Relaxed structures: F-43m BeSe(110) on F-43m LuNiSb(110)

3 cells of BeSe(110) on 2 of LuNiSb(110), with [1-1-2] along [001]; the film is strained by −1.8% and −1.8% in the plane and +1.1% along its normal. The learned potential PET-MAD placed the film on the substrate, for up to three pairs of terminations. DFT then relaxed up to 6 Å on each side of the interface, with the rest of the substrate held and the rest of the film rigid, and the same atoms of each slab alone.

The interface (30 Be, 22 Lu, 22 Ni, 22 Sb and 30 Se atoms), relaxed in r2SCAN+rVV10:
126
Lattice="0 6.1986 0 -8.7661 0 0 0 0 56" pbc="T T F"
Sb -4.384 3.116 7.425
Sb -0.001 3.116 7.425
Lu -4.383 0.015 7.512
Lu 0 0.015 7.512
Ni -6.574 4.602 7.661
Ni -2.191 4.602 7.661
Sb -6.575 0.011 9.701
Sb -2.192 0.011 9.701
Ni -4.383 1.529 9.715
Ni 0 1.529 9.715
Lu -6.575 3.095 9.691
Lu -2.192 3.095 9.691
Sb -4.383 3.094 11.899
Sb 0 3.094 11.899
Ni -6.575 4.648 11.895
Ni -2.192 4.648 11.895
Lu -4.383 6.194 11.901
Lu 0 6.194 11.901
Sb -6.575 0 14.085
Sb -2.192 0 14.085
Ni -4.383 1.55 14.085
Ni 0 1.55 14.085
Lu -6.575 3.099 14.085
Lu -2.192 3.099 14.085
Lu -4.383 0 16.276
Lu 0 0 16.276
Sb -4.383 3.099 16.276
Sb 0 3.099 16.276
Ni -6.575 4.649 16.276
Ni -2.192 4.649 16.276
Sb -6.575 0 18.468
Sb -2.192 0 18.468
Ni -4.383 1.55 18.468
Ni 0 1.55 18.468
Lu -6.575 3.099 18.468
Lu -2.192 3.099 18.468
Lu -4.383 0 20.66
Lu 0 0 20.66
Sb -4.383 3.099 20.66
Sb 0 3.099 20.66
Ni -6.575 4.649 20.66
Ni -2.192 4.649 20.66
Sb -6.575 0 22.851
Sb -2.192 0 22.851
Ni -4.383 1.55 22.851
Ni 0 1.55 22.851
Lu -6.575 3.099 22.851
Lu -2.192 3.099 22.851
Sb -8.76 3.101 25.034
Sb -4.36 3.096 25.005
Ni -2.18 4.647 25.047
Ni -6.564 4.655 25.009
Lu -0.002 6.191 25.046
Lu -4.358 6.191 25.073
Sb -6.582 0.012 27.217
Ni -4.359 1.506 27.242
Ni -8.731 1.551 27.215
Lu -6.473 3.088 27.166
Lu -2.245 3.071 27.229
Sb -2.139 6.187 27.329
Sb -8.697 3.294 29.07
Ni -6.663 4.741 29.345
Sb -4.397 3.199 29.436
Ni -2.101 4.586 29.399
Lu -4.474 6.191 29.469
Lu -8.638 0.148 29.634
Be -7.433 4.552 31.568
Se -1.19 4.845 31.724
Se -7.149 2.346 31.831
Be -4.958 2.5 31.802
Se -4.128 0.507 32.086
Be -2.064 0.409 32.44
Se -4.126 3.593 33.642
Be -7.682 1.489 33.744
Be -1.933 3.724 33.676
Se -7.054 5.577 33.663
Se -1.128 1.675 33.816
Be -4.892 5.629 33.83
Be -4.8 2.591 35.542
Be -7.732 4.632 35.537
Se -1.182 4.675 35.544
Se -4.101 0.504 35.595
Be -1.907 0.549 35.599
Se -6.997 2.553 35.571
Se -1.169 1.542 37.402
Be -7.735 1.555 37.403
Se -4.092 3.609 37.402
Be -1.891 3.621 37.403
Se -7.014 5.675 37.402
Be -4.813 5.687 37.403
Se -4.092 0.509 39.244
Be -1.891 0.522 39.244
Se -7.014 2.576 39.244
Be -4.813 2.588 39.244
Se -1.169 4.642 39.244
Be -7.735 4.654 39.244
Se -1.169 1.542 41.086
Be -7.735 1.555 41.086
Se -4.092 3.609 41.086
Be -1.891 3.621 41.086
Se -7.014 5.675 41.086
Be -4.813 5.687 41.086
Se -4.092 0.509 42.928
Be -1.891 0.522 42.928
Se -7.014 2.576 42.928
Be -4.813 2.588 42.928
Se -1.169 4.642 42.928
Be -7.735 4.654 42.928
Be -7.739 1.55 44.742
Be -1.895 3.616 44.742
Be -4.817 5.682 44.742
Se -1.175 1.535 44.77
Se -4.097 3.601 44.77
Se -7.019 5.667 44.77
Se -4.091 0.51 46.582
Se -7.013 2.576 46.582
Se -1.169 4.642 46.582
Be -1.885 0.531 46.659
Be -4.806 2.597 46.659
Be -7.729 4.663 46.659
Be -7.949 1.252 48.008
Be -2.105 3.318 48.008
Be -5.027 5.384 48.008
Se -1.226 1.462 48.571
Se -4.148 3.529 48.571
Se -7.07 5.595 48.571

The strained slab of F-43m BeSe(110) alone (30 Be and 30 Se atoms), relaxed in r2SCAN+rVV10:
60
Lattice="0 6.1986 0 -8.7661 0 0 0 0 30.24" pbc="T T F"
Se -4.05 0.394 6.704
Se -6.972 2.46 6.704
Se -1.128 4.526 6.704
Be -2.001 0.192 7.261
Be -4.923 2.259 7.261
Be -7.845 4.325 7.261
Be -7.636 1.522 8.614
Be -1.791 3.588 8.614
Be -4.713 5.654 8.614
Se -1.075 1.502 8.698
Se -3.997 3.569 8.698
Se -6.919 5.635 8.698
Se -4.005 0.458 10.508
Be -1.8 0.476 10.54
Se -6.927 2.524 10.508
Be -4.722 2.542 10.54
Be -7.644 4.608 10.54
Se -1.083 4.59 10.508
Be -7.64 1.514 12.358
Se -1.075 1.502 12.357
Se -3.997 3.568 12.357
Be -1.796 3.58 12.358
Se -6.919 5.634 12.357
Be -4.718 5.646 12.358
Se -3.997 0.468 14.199
Be -1.796 0.481 14.199
Se -6.919 2.535 14.199
Be -4.718 2.547 14.199
Be -7.64 4.613 14.199
Se -1.075 4.601 14.199
Be -7.64 1.514 16.041
Se -1.075 1.502 16.041
Se -3.997 3.568 16.041
Be -1.796 3.58 16.041
Se -6.919 5.634 16.041
Be -4.718 5.646 16.041
Se -3.997 0.468 17.883
Be -1.796 0.481 17.883
Se -6.919 2.535 17.883
Be -4.718 2.547 17.883
Be -7.64 4.613 17.883
Se -1.075 4.601 17.883
Be -7.644 1.509 19.697
Se -1.081 1.494 19.726
Se -4.003 3.56 19.726
Be -1.8 3.575 19.697
Se -6.925 5.627 19.726
Be -4.722 5.641 19.697
Se -3.997 0.469 21.537
Se -6.919 2.535 21.537
Se -1.075 4.601 21.537
Be -1.79 0.49 21.614
Be -4.712 2.556 21.614
Be -7.634 4.622 21.614
Be -7.855 1.211 22.963
Be -2.011 3.277 22.963
Be -4.933 5.343 22.963
Se -1.131 1.422 23.526
Se -4.053 3.488 23.526
Se -6.976 5.554 23.526
